Relaxed surfaces of Na5Ca2LaN2 (Cm)

Miller indices refer to the conventional cell with roughly a = 6.3 Å, b = 10.9 Å, c = 25.1 Å, beta = 90.0°. A slab's termination, or an adsorbate's site, needn't be the most stable one. Unless it was free, the lattice is the bulk crystal's, which may come from another functional.

A (001) slab (6 Ca, 3 La, 6 N and 15 Na atoms), relaxed in r2SCAN+rVV10 with the first 15 atoms held:
30
Lattice="6.3233 0 0 -3.1436 5.4865 0 0 0 37.1726" pbc="T T F"
Na 0 0 14.058
Na 3.16 1.825 14.058
Na 0.013 3.649 14.058
Na 2.112 0.005 17.166
Na -1.046 1.835 17.166
Na 2.124 3.666 17.167
Na 3.168 1.827 20.304
Na 0.01 3.658 20.304
Na 3.178 5.484 20.298
Ca 2.082 0.01 23.751
Ca -1.026 1.811 23.751
Ca 2.141 3.694 23.752
N 4.189 0.003 24.994
N 1.081 1.866 24.972
N -2.08 3.637 24.994
Na 3.166 1.825 7.963
Na 0.009 3.654 7.963
Na 3.177 5.481 7.963
Na 1.052 1.815 10.985
Na 4.219 3.643 10.994
Na 1.063 5.472 10.994
Ca 0.017 0.03 26.439
La 3.17 1.836 26.423
La 0.017 3.663 26.423
N 2.076 0.056 28.152
N -0.983 1.829 28.152
N 2.037 3.515 28.18
Ca 4.203 3.654 29.204
Ca 1.08 5.464 29.204
La 1.031 1.779 29.375

A (001) slab (6 Ca, 3 La, 6 N and 15 Na atoms), relaxed in r2SCAN+rVV10 with the first 15 atoms held:
30
Lattice="6.3233 0 0 -3.1436 5.4865 0 0 0 37.1921" pbc="T T F"
N 2.087 0.051 12.201
N -0.993 1.837 12.201
N 2.049 3.536 12.232
Ca 4.209 3.658 13.306
Ca 1.081 5.471 13.306
La 1.034 1.784 13.422
Na 3.222 1.822 16.888
Na -0.02 3.701 16.888
Na 3.145 5.428 16.898
Na 1.052 1.815 19.968
Na 4.219 3.643 20.042
Na 1.063 5.472 20.042
Na 0 0 23.126
Na 3.16 1.825 23.126
Na 0.013 3.649 23.126
Ca 2.081 0.017 7.84
Ca -1.02 1.815 7.84
Ca 2.147 3.705 7.841
N 4.186 0.011 9.047
N 1.089 1.88 9.019
N -2.072 3.638 9.047
Ca 0.016 0.028 10.538
La 3.183 1.845 10.527
La 0.018 3.679 10.527
Na 2.111 0.005 26.185
Na -1.045 1.834 26.185
Na 2.123 3.663 26.186
Na 3.163 1.824 29.2
Na 0.01 3.651 29.2
Na 3.178 5.484 29.2
